Relaxed structures: In0.75Ga0.25As0.8125Sb0.1875/In0.75Al0.25As0.75Sb0.25 on InAs(001)

Each layer is strained to the substrate's lattice, and an alloy is one quasirandom cell.

A superlattice of the two layers (Al6As39Ga6In36Sb9), relaxed in r2SCAN:
96
Lattice="8.6069 0 0 0 8.6069 0 0 0 36.3721" pbc="T T T"
In 8.501 4.284 0.619
In 0.012 0.021 0.706
Ga 4.418 4.29 0.718
In 4.306 8.605 0.785
As 6.388 4.208 2.236
Sb 2.221 4.313 2.175
As 6.481 0.092 2.264
As 2.136 8.602 2.254
Ga 6.439 2.125 3.692
In 6.449 6.467 3.694
In 2.149 2.077 3.825
In 2.15 6.535 3.844
As 4.44 2.091 5.189
As 8.457 2.101 5.18
As 4.351 6.516 5.283
As 8.553 6.509 5.282
In 4.386 4.281 6.658
In 8.519 4.28 6.659
In 4.374 0.023 6.87
In 8.524 0.025 6.879
As 2.157 0.009 8.328
Sb 2.148 4.29 8.272
As 6.435 0.003 8.534
Sb 6.455 4.306 8.505
In 2.166 2.084 9.938
Ga 6.439 2.06 9.932
In 2.165 6.518 9.941
Ga 6.441 6.551 9.941
As 8.49 2.098 11.315
As 8.48 6.509 11.346
As 4.421 2.194 11.372
As 4.434 6.408 11.399
Ga 4.456 4.281 12.752
In 8.454 4.285 12.788
In 4.371 0.016 12.891
In 8.523 0.021 12.935
Sb 2.261 4.309 14.206
As 2.163 0.002 14.315
As 6.332 4.206 14.382
As 6.421 0.094 14.532
In 2.2 2.086 15.885
Ga 6.375 2.177 15.888
In 6.382 6.42 15.889
In 2.206 6.529 15.89
As 8.503 2.16 17.215
As 8.604 6.45 17.301
As 4.379 2.136 17.436
As 4.29 6.477 17.52
Al 4.332 0.015 18.834
In 8.555 0.021 18.778
In 0.067 4.281 18.772
Al 4.227 4.293 18.754
As 2.231 0.013 20.163
As 2.263 4.296 20.237
As 6.356 0 20.272
Sb 6.354 4.311 20.315
In 2.19 2.122 21.746
In 2.206 6.491 21.757
In 6.42 2.05 21.914
In 6.414 6.565 21.932
As 0.056 2.133 23.307
As 0.054 6.477 23.325
As 4.243 2.034 23.395
As 4.254 6.566 23.457
Al 4.205 0.032 24.827
In 0.075 4.297 24.843
In 4.243 4.268 24.825
In 0.09 0.01 24.881
As 2.286 0.027 26.334
Sb 6.335 0.115 26.423
As 2.181 4.287 26.428
Sb 6.441 4.193 26.527
In 2.301 6.496 27.866
In 2.211 2.117 27.954
In 6.291 6.487 28.071
Al 6.407 2.119 28.174
As 8.572 2.088 29.411
Sb 0.057 6.497 29.48
As 4.338 2.128 29.605
As 4.224 6.478 29.692
Al 4.209 4.286 30.93
Al 4.281 0.018 31.033
In 0.117 4.186 30.983
In 0.022 0.095 31.143
Sb 6.366 4.293 32.447
As 2.3 0.026 32.537
As 6.315 0.02 32.466
As 2.286 4.273 32.472
In 2.232 6.429 34.046
In 6.383 2.073 34.1
In 2.256 2.175 34.075
In 6.414 6.544 34.071
As 0.013 2.121 35.486
As 0.006 6.486 35.516
As 4.32 2.227 35.716
As 4.338 6.37 35.695
